Relaxed crystal structures

Ca2H3Cl (P-3m1), relaxed in r2SCAN:
{"group": "P-3m1", "cell": {"a": 3.84, "c": 6.563}, "sites": [["Ca", "2d", "1/3", "2/3", 0.1948], ["H", "1a", 0, 0, 0], ["H", "2d", "1/3", "2/3", 0.8444], ["Cl", "1b", 0, 0, 0.5]]}

Na3BrCl2 (P-3m1), relaxed in r2SCAN:
{"group": "P-3m1", "cell": {"a": 4.047, "c": 9.911}, "sites": [["Na", "1a", 0, 0, 0], ["Na", "2d", "1/3", "2/3", 0.3216], ["Br", "1b", 0, 0, 0.5], ["Cl", "2d", "1/3", "2/3", 0.8393]]}

K2NaCl3 (P-3m1), relaxed in r2SCAN:
{"group": "P-3m1", "cell": {"a": 4.27, "c": 10.601}, "sites": [["K", "2d", "1/3", "2/3", 0.3217], ["Na", "1a", 0, 0, 0], ["Cl", "1b", 0, 0, 0.5], ["Cl", "2d", "1/3", "2/3", 0.8569]]}
